Relaxed structures from a DFT study of an interstitial N2 molecule in amorphous In-Ga-Zn oxide (In:Ga:Zn = 1:1:4)

They can include metastable forms and reference structures, such as a clean host or a free molecule. Learned potentials proposed many of the starting structures, and made any amorphous part.

A periodic cell (Ga12In12N2O84Zn48), relaxed in r2SCAN:
158
Lattice="12.4251 0 0 0 12.4251 0 0 0 12.4251" pbc="T T T"
Zn 5.991 9.294 0.19
O 4.346 0.091 0.432
Zn 10.658 3.363 0.442
O 9.802 10.197 0.429
Zn 3.915 4.57 0.466
O 2.232 10.728 0.57
O 2.114 3.579 0.694
Zn 6.247 12.29 0.711
Ga 10.559 8.553 0.787
Ga 1.23 12.337 0.776
Zn 7.471 4.016 0.925
O 11.166 5.198 0.987
O 4.366 8.53 1.046
O 11.813 12.217 1.054
In 0.869 5.484 1.16
O 2.896 6.147 1.162
O 12.319 8.641 1.217
O 5.58 4.272 1.334
Zn 7.596 6.851 1.255
O 9.057 0.399 1.466
O 9.475 7.378 1.661
O 6.727 10.322 1.703
Zn 8.58 10.859 1.71
O 10.808 2.577 2.123
Zn 3.369 9.995 2.115
Ga 10.733 0.79 2.232
O 1.739 0.905 2.174
O 6.202 1.15 2.258
Ga 2.092 2.709 2.343
Zn 4.241 0.641 2.353
O 8.253 4.64 2.606
In 4.146 7.029 2.609
Zn 10.671 6.098 2.674
Zn 5.522 3.121 2.836
O 6.34 7.012 2.751
O 0.3 6.485 2.996
O 3.726 2.404 3.13
Zn 6.548 8.951 3.118
Zn 7.815 0.62 3.153
O 2.675 8.573 3.228
Zn 9.501 3.434 3.343
In 0.531 8.6 3.335
O 3.716 11.491 3.322
O 1.08 3.817 3.357
O 0.609 10.702 3.57
O 8.897 11.335 3.55
Zn 1.842 12.103 3.892
O 11.117 0.563 4.003
Zn 7.229 5.479 4.015
O 10.932 8.972 3.986
Zn 1.495 5.498 4.346
O 8.279 2.022 4.359
O 3.367 6.188 4.353
O 9.826 6.19 4.384
O 5.841 4.063 4.536
O 5.266 9.088 4.591
In 11.193 10.989 4.571
Zn 0.167 2.678 4.691
O 8.033 8.706 4.708
O 10.78 3.374 4.83
Ga 9.775 7.924 4.941
Zn 4.808 11.097 4.891
O 1.61 1.247 5.027
Ga 8.181 10.565 5.016
Zn 3.307 2.286 5.117
Zn 9.955 1.588 5.241
In 3.253 8.444 5.295
Zn 6.649 2.43 5.377
O 6.667 11.513 5.428
O 4.982 1.383 5.571
Zn 10.866 5.129 5.633
O 1.15 8.527 5.702
In 4.587 5.16 5.905
O 7.017 6.041 5.942
O 2.844 3.959 6.028
O 0.315 5.729 5.997
O 3.163 10.544 6.019
In 6.43 8.039 6.123
O 9.601 10.655 6.176
O 12.289 11.565 6.374
O 4.504 7.246 6.505
Zn 1.232 10.232 6.636
O 10.35 7.835 6.722
Zn 12.37 7.517 6.788
O 0.241 2.845 6.857
In 0.882 0.884 7.019
O 10.233 1.213 7.056
O 7.316 2.955 7.158
Zn 4.832 0.907 7.329
Zn 7.88 4.903 7.278
O 9.822 4.881 7.314
Zn 7.004 11.423 7.307
In 1.414 4.567 7.439
O 7.162 9.432 7.506
Zn 10.656 11.808 7.489
Zn 9.154 9.11 7.745
O 2.826 0.559 7.818
Zn 10.965 3.249 7.777
Zn 3.554 11.059 7.889
Zn 8.611 1.794 7.978
O 4.713 4.8 8.063
Zn 4.11 7.111 8.397
O 3.914 9.179 8.45
O 5.402 11.591 8.444
Zn 5.995 3.487 8.56
O 1.007 10.271 8.648
O 7.944 0.07 8.672
O 2.384 6.138 8.663
In 10.399 6.368 8.685
O 12.182 4.733 8.755
O 12.122 7.645 8.831
O 10.166 10.512 8.898
O 0.003 0.54 8.996
O 5.152 1.795 9.048
O 8.818 7.639 9.126
Zn 3.185 1.781 9.232
O 9.805 2.615 9.305
O 7.351 4.672 9.393
O 5.734 7.464 9.389
In 5.857 9.53 9.354
Zn 11.758 9.473 9.374
Zn 2.483 9.391 9.639
Zn 3.531 4.83 9.681
Zn 6.207 0.363 9.859
O 2.378 3.275 9.933
Ga 8.85 11.469 9.918
Zn 1.122 6.862 9.966
Ga 1.011 11.819 10.02
Zn 11.183 1.532 10.092
O 2.821 11.38 10.14
O 7.807 10.034 10.311
Zn 8.798 3.881 10.41
O 10.271 5.239 10.517
Ga 12.005 4.558 10.562
In 6.495 6.126 10.705
Ga 8.616 8.438 10.78
O 10.011 0.08 10.996
O 2.094 8.228 11.093
O 12.319 10.567 11.088
O 5.031 10.175 11.213
O 4.42 5.669 11.253
O 11.92 2.893 11.367
O 0.764 5.639 11.436
O 7.18 0.117 11.464
O 1.302 0.648 11.524
Zn 1.492 2.591 11.541
N 5.861 2.631 11.479
O 10.273 7.961 11.461
N 4.805 2.593 11.771
Ga 3.667 11.263 11.757
O 7.205 7.952 11.94
Zn 3.527 7.327 12.073
Ga 10.975 11.367 12.099
Zn 8.621 1.168 12.155
O 8.81 3.035 12.206
O 7.901 5.545 12.19
Zn 9.846 6.106 12.211
Zn 1.017 9.299 12.291

A periodic cell (Ga12In12N2O84Zn48), relaxed in HSE06:
158
Lattice="12.4251 0 0 0 12.4251 0 0 0 12.4251" pbc="T T T"
Zn 5.984 9.284 0.188
O 9.815 10.203 0.428
O 4.336 0.04 0.466
Zn 10.663 3.364 0.45
Zn 3.922 4.598 0.479
O 2.215 10.73 0.574
O 2.107 3.596 0.714
Zn 6.239 12.296 0.708
Ga 10.557 8.56 0.777
Ga 1.229 12.346 0.771
Zn 7.483 4.019 0.925
O 11.183 5.2 0.978
O 11.812 12.232 1.038
In 0.878 5.498 1.136
O 4.351 8.542 1.052
O 2.897 6.162 1.17
O 12.311 8.654 1.213
O 5.582 4.234 1.317
Zn 7.605 6.852 1.251
O 9.055 0.396 1.454
O 9.482 7.383 1.651
O 6.732 10.305 1.691
Zn 8.577 10.859 1.697
O 10.788 2.569 2.127
Zn 3.352 10.011 2.125
Ga 10.723 0.785 2.224
O 1.715 0.917 2.171
O 6.197 1.147 2.259
Zn 4.252 0.636 2.376
Ga 2.082 2.714 2.353
O 8.245 4.636 2.618
In 4.128 7.059 2.613
Zn 10.698 6.124 2.659
O 6.317 7.012 2.728
Zn 5.499 3.129 2.843
O 0.323 6.502 2.964
O 3.712 2.397 3.133
Zn 6.549 8.945 3.111
Zn 7.81 0.627 3.152
O 2.667 8.583 3.239
In 0.53 8.613 3.321
O 3.703 11.497 3.343
Zn 9.491 3.424 3.355
O 1.092 3.815 3.386
O 8.854 11.341 3.534
O 0.612 10.7 3.584
Zn 1.826 12.127 3.885
O 11.086 0.529 3.988
Zn 7.196 5.485 4
O 10.941 8.982 3.984
Zn 1.493 5.517 4.332
O 8.271 2.02 4.367
O 3.368 6.205 4.351
O 9.866 6.21 4.369
O 5.817 4.081 4.545
O 5.259 9.061 4.578
In 11.206 10.983 4.577
Zn 0.184 2.712 4.733
O 8.036 8.71 4.7
O 10.78 3.371 4.845
Ga 9.778 7.935 4.931
Zn 4.8 11.058 4.894
O 1.607 1.251 5.05
Ga 8.178 10.568 5.003
Zn 3.306 2.294 5.126
Zn 9.961 1.58 5.229
In 3.245 8.431 5.299
Zn 6.653 2.459 5.394
O 6.653 11.479 5.443
O 4.989 1.42 5.596
Zn 10.856 5.137 5.631
O 1.155 8.523 5.703
In 4.569 5.166 5.908
O 7.038 6.06 5.932
O 0.317 5.726 5.992
O 3.178 10.511 6.042
O 2.847 3.968 6.051
In 6.43 8.037 6.104
O 9.604 10.661 6.145
O 12.301 11.571 6.373
O 4.511 7.246 6.495
Zn 1.239 10.231 6.627
O 10.351 7.846 6.706
Zn 12.361 7.514 6.774
O 0.257 2.843 6.881
In 0.887 0.884 7.033
O 10.231 1.212 7.048
O 7.336 2.976 7.167
Zn 4.822 0.895 7.336
Zn 7.891 4.921 7.277
O 9.835 4.906 7.326
Zn 7.005 11.387 7.316
In 1.409 4.582 7.432
O 7.157 9.401 7.504
Zn 10.648 11.805 7.459
Zn 9.15 9.09 7.742
O 2.824 0.549 7.829
Zn 10.97 3.262 7.777
Zn 3.559 11.041 7.906
Zn 8.621 1.792 7.978
O 4.725 4.818 8.058
Zn 4.139 7.097 8.39
O 5.406 11.581 8.442
O 3.925 9.165 8.474
Zn 6.001 3.496 8.554
O 1.023 10.278 8.646
O 7.953 0.061 8.661
O 2.393 6.13 8.658
In 10.412 6.372 8.7
O 12.198 4.742 8.761
O 12.119 7.647 8.824
O 10.168 10.506 8.874
O 0.022 0.547 9.004
O 5.164 1.8 9.046
O 8.835 7.632 9.129
Zn 3.2 1.774 9.239
O 9.82 2.618 9.298
O 7.346 4.672 9.412
O 5.744 7.461 9.414
In 5.856 9.514 9.361
Zn 11.771 9.487 9.353
Zn 2.487 9.393 9.648
Zn 3.53 4.825 9.68
Zn 6.22 0.359 9.841
O 2.397 3.266 9.945
Ga 8.863 11.457 9.896
Zn 1.125 6.853 9.952
Ga 1.019 11.824 10.025
Zn 11.189 1.531 10.095
O 2.82 11.374 10.158
O 7.813 10.032 10.295
Zn 8.81 3.884 10.407
O 10.282 5.241 10.515
Ga 12.008 4.555 10.562
In 6.492 6.114 10.714
Ga 8.607 8.432 10.774
O 10.009 0.067 10.981
O 2.083 8.224 11.092
O 12.318 10.577 11.08
O 5.025 10.16 11.208
O 4.424 5.673 11.254
O 11.926 2.897 11.367
O 0.765 5.638 11.43
O 7.164 0.135 11.464
O 1.316 0.654 11.526
N 5.786 2.617 11.53
O 10.258 7.963 11.463
Zn 1.499 2.602 11.55
N 4.73 2.48 11.758
Ga 3.664 11.239 11.769
O 7.204 7.948 11.932
Zn 8.621 1.164 12.145
Zn 3.522 7.334 12.073
Ga 10.975 11.372 12.094
O 8.82 3.031 12.197
O 7.901 5.549 12.189
Zn 9.85 6.106 12.209
Zn 1.008 9.306 12.282
